Relaxed structures: R3m MoS2(0001) on I4/mmm BaO2(001)

5 cells of MoS2(0001) on 3 of BaO2(001), with [10-10] along [110]; the film is strained by +1.2% and −2.6% in the plane and +0.8% along its normal. The learned potential PET-MAD placed the film on the substrate, for up to three pairs of terminations. DFT then relaxed up to 6 Å on each side of the interface, with the rest of the substrate held and the rest of the film rigid, and the same atoms of each slab alone.

The interface (18 Ba, 20 Mo, 36 O and 40 S atoms), relaxed in r2SCAN+rVV10:
114
Lattice="3.7904 3.7904 0 -7.5807 3.7904 0 0 0 56" pbc="T T F"
O -3.794 3.781 6.58
O -0.004 3.781 6.58
O -3.794 7.572 6.58
Ba -1.901 1.881 7.338
Ba -5.691 5.672 7.338
Ba -1.901 5.672 7.338
O -3.797 3.783 8.073
O -0.006 3.783 8.073
O -3.797 7.573 8.073
O -1.898 1.897 9.976
O 1.892 1.897 9.976
O -1.898 5.687 9.976
Ba -3.794 3.784 10.718
Ba -0.003 3.784 10.718
Ba -3.794 7.574 10.718
O -1.895 1.895 11.455
O 1.895 1.895 11.455
O -1.895 5.686 11.455
O 0 0 13.372
O -3.79 3.79 13.372
O 0 3.79 13.372
Ba -1.895 1.895 14.117
Ba 1.895 1.895 14.117
Ba -1.895 5.686 14.117
O 0 0 14.862
O -3.79 3.79 14.862
O 0 3.79 14.862
O -1.895 1.895 16.778
O 1.895 1.895 16.778
O -1.895 5.686 16.778
Ba 0 0 17.523
Ba -3.79 3.79 17.523
Ba 0 3.79 17.523
O -1.895 1.895 18.268
O 1.895 1.895 18.268
O -1.895 5.686 18.268
O 0 0 20.185
O -3.79 3.79 20.185
O 0 3.79 20.185
Ba -1.894 1.895 20.926
Ba 1.895 1.894 20.927
Ba -1.895 5.685 20.926
O -3.791 3.789 21.664
O 0.003 3.793 21.664
O 3.789 3.788 21.664
O -1.883 1.906 23.573
O 1.888 1.887 23.579
O -1.899 5.681 23.575
Ba -3.791 3.788 24.313
Ba 0.002 3.791 24.314
Ba -3.792 7.578 24.316
O -1.899 1.89 25.056
O -5.683 5.684 25.063
O -1.895 5.686 25.06
S 0.142 1.776 27.744
S -5.157 3.295 27.747
S -2.128 4.044 27.745
S 0.897 4.801 27.748
S -4.399 6.327 27.749
Mo -1.617 2.286 29.306
Mo 1.417 3.045 29.308
Mo -6.919 3.808 29.31
Mo -3.886 4.564 29.31
Mo -0.859 5.32 29.308
S 0.144 1.775 30.869
S -5.16 3.291 30.869
S -2.128 4.046 30.869
S 0.901 4.805 30.868
S -4.402 6.324 30.869
S -3.433 2.741 33.971
S -0.401 3.499 33.971
S 2.631 4.257 33.971
S -5.707 5.015 33.971
S -2.675 5.773 33.971
Mo 0.113 1.739 35.531
Mo -5.193 3.255 35.531
Mo -2.161 4.013 35.531
Mo 0.872 4.771 35.531
Mo -4.435 6.287 35.531
S -3.431 2.742 37.091
S -0.399 3.5 37.091
S 2.634 4.258 37.091
S -5.705 5.016 37.091
S -2.673 5.774 37.091
S -1.664 2.235 40.225
S 1.368 2.993 40.225
S -6.971 3.751 40.225
S -3.938 4.509 40.225
S -0.906 5.268 40.225
Mo -3.424 2.749 41.786
Mo -0.392 3.507 41.786
Mo 2.64 4.266 41.786
Mo -5.699 5.024 41.786
Mo -2.666 5.782 41.786
S -1.662 2.236 43.346
S 1.37 2.995 43.346
S -6.969 3.753 43.346
S -3.936 4.511 43.346
S -0.904 5.269 43.346
S 0.066 1.695 46.38
S -5.241 3.212 46.38
S -2.208 3.97 46.38
S 0.824 4.728 46.38
S -4.482 6.244 46.38
Mo -1.695 2.208 47.939
Mo 1.338 2.966 47.939
Mo -7.001 3.724 47.939
Mo -3.969 4.482 47.939
Mo -0.936 5.24 47.939
S 0.068 1.696 49.499
S -5.239 3.212 49.499
S -2.207 3.97 49.499
S 0.826 4.728 49.499
S -4.481 6.244 49.499

The strained slab of R3m MoS2(0001) alone (20 Mo and 40 S atoms), relaxed in r2SCAN+rVV10:
60
Lattice="3.7904 3.7904 0 -7.5807 3.7904 0 0 0 35.84" pbc="T T F"
S 0.143 1.769 7.079
S -5.163 3.285 7.079
S -2.131 4.043 7.079
S 0.902 4.802 7.079
S -4.405 6.319 7.078
Mo -1.619 2.282 8.639
Mo 1.413 3.04 8.638
Mo -6.925 3.798 8.639
Mo -3.893 4.556 8.638
Mo -0.861 5.314 8.638
S 0.141 1.769 10.197
S -5.165 3.285 10.197
S -2.133 4.043 10.197
S 0.899 4.801 10.197
S -4.407 6.318 10.197
S -3.428 2.749 13.234
S -0.395 3.507 13.234
S 2.637 4.265 13.234
S -5.702 5.023 13.234
S -2.67 5.781 13.234
Mo 0.119 1.747 14.794
Mo -5.188 3.263 14.794
Mo -2.155 4.021 14.794
Mo 0.877 4.779 14.794
Mo -4.429 6.296 14.794
S -3.426 2.75 16.354
S -0.393 3.509 16.354
S 2.639 4.266 16.354
S -5.7 5.025 16.354
S -2.667 5.783 16.354
S -1.659 2.244 19.488
S 1.373 3.002 19.488
S -6.965 3.76 19.488
S -3.933 4.518 19.488
S -0.901 5.276 19.488
Mo -3.419 2.758 21.049
Mo -0.386 3.516 21.049
Mo 2.646 4.274 21.049
Mo -5.693 5.032 21.049
Mo -2.661 5.79 21.049
S -1.657 2.245 22.608
S 1.376 3.003 22.608
S -6.963 3.761 22.608
S -3.931 4.519 22.608
S -0.899 5.277 22.608
S 0.072 1.704 25.642
S -5.235 3.22 25.642
S -2.203 3.978 25.642
S 0.83 4.736 25.642
S -4.477 6.252 25.642
Mo -1.689 2.217 27.201
Mo 1.343 2.975 27.201
Mo -6.995 3.733 27.201
Mo -3.963 4.491 27.201
Mo -0.931 5.249 27.201
S 0.073 1.704 28.762
S -5.233 3.22 28.762
S -2.201 3.978 28.762
S 0.831 4.736 28.762
S -4.475 6.253 28.762
